Relaxed structures: Fm-3m Co2MnSi(110) on Cmcm Sr2Ta2O7(010)

1 cell of Co2MnSi(110) on 1 of Sr2Ta2O7(010), with [1-10] along [100]; the film is strained by +2.1% and +0.4% in the plane and −1.4% along its normal. The learned potential PET-MAD placed the film on the substrate, for up to three pairs of terminations. DFT then relaxed up to 6 Å on each side of the interface, with the rest of the substrate held and the rest of the film rigid, and the same atoms of each slab alone.

The interface (12 Co, 6 Mn, 28 O, 6 Si, 8 Sr and 8 Ta atoms), relaxed in r2SCAN+rVV10:
68
Lattice="3.9549 0 0 0 5.6893 0 0 0 50.4" pbc="T T F"
O 1.979 2.858 6.822
O 1.978 5.657 6.834
Sr 0 4.257 7.327
Ta 1.979 1.418 7.941
O 0 1.422 8.304
O 1.977 0.03 9.671
O 1.975 2.824 9.663
Sr 0.005 1.424 10.907
Ta 1.982 4.268 10.895
O 0 4.267 11.104
O 1.977 0 12.385
O 1.977 2.845 12.385
O 0 1.422 13.666
Sr 0 4.267 13.84
Ta 1.977 1.422 13.882
O 1.977 2.893 15.09
O 1.977 5.641 15.09
O 0 4.267 16.449
Ta 1.977 4.267 16.736
O 1.977 2.907 18.007
O 1.977 5.627 18.007
Sr 0 1.422 18.173
Sr 1.977 4.267 20.189
O 0 0.062 20.355
O 0 2.783 20.355
Ta 0 1.422 21.627
O 1.977 1.422 21.913
O 0 0.048 23.273
O 0 2.796 23.273
Sr 1.977 1.422 24.523
Ta 0 4.267 24.481
O 1.977 4.267 24.696
O 0 0 25.978
O 0 2.845 25.978
O 1.978 1.446 27.277
Sr 1.978 4.264 27.423
Ta 0 1.431 27.482
O 0 5.518 28.534
O 0 2.761 28.832
O 1.978 4.257 30.061
Ta 0.001 4.474 30.354
O 0.001 0.393 31.177
Sr 1.978 1.809 31.322
O 0.001 3.309 31.834
Mn 0.005 3.296 33.913
Co 1.983 4.834 34.227
Si 0.006 0.481 34.311
Co 1.983 1.785 34.301
Co 0.006 1.924 36.146
Si 1.984 3.317 36.094
Co 0.006 4.693 36.134
Mn 1.983 0.445 36.201
Si 0.006 0.461 38.084
Co 1.983 1.895 38.105
Mn 0.006 3.307 38.104
Co 1.983 4.71 38.111
Mn 1.98 0.46 40.052
Co 0.003 1.882 40.052
Si 1.98 3.305 40.052
Co 0.003 4.727 40.052
Si 0.003 0.46 41.996
Co 1.98 1.882 41.996
Mn 0.003 3.305 41.996
Co 1.98 4.727 41.996
Mn 1.98 0.46 43.94
Co 0.003 1.882 43.94
Si 1.98 3.305 43.94
Co 0.003 4.727 43.94

The strained slab of Fm-3m Co2MnSi(110) alone (12 Co, 6 Mn and 6 Si atoms), relaxed in r2SCAN+rVV10:
24
Lattice="3.9549 0 0 0 5.6893 0 0 0 23.04" pbc="T T F"
Mn 3.952 3.202 6.567
Si 3.952 0.358 6.725
Co 1.974 1.695 6.652
Co 1.974 4.71 6.652
Si 1.974 3.202 8.536
Mn 1.974 0.358 8.608
Co 3.952 1.795 8.602
Co 3.952 4.61 8.602
Si 3.952 0.358 10.537
Co 1.974 1.792 10.54
Mn 3.952 3.202 10.548
Co 1.974 4.613 10.54
Mn 1.974 0.358 12.492
Co 3.952 1.78 12.492
Si 1.974 3.202 12.492
Co 3.952 4.625 12.492
Si 3.952 0.358 14.436
Co 1.974 1.78 14.436
Mn 3.952 3.202 14.436
Co 1.974 4.625 14.436
Mn 1.974 0.358 16.38
Co 3.952 1.78 16.38
Si 1.974 3.202 16.38
Co 3.952 4.625 16.38
